Relaxed crystal structures

ScRu2C2 (Pbcm), relaxed in r2SCAN:
{"group": "Pbcm", "cell": {"a": 7.884, "b": 5.35, "c": 5.37}, "sites": [["Sc", "4d", 0.2406, 0.4171, 0.25], ["Ru", "4d", 0.1223, -0.0657, 0.25], ["Ru", "4c", 0.5362, 0.25, 0], ["C", "4d", 0.3833, 0.0267, 0.25], ["C", "4c", 1.0346, 0.25, 0]]}
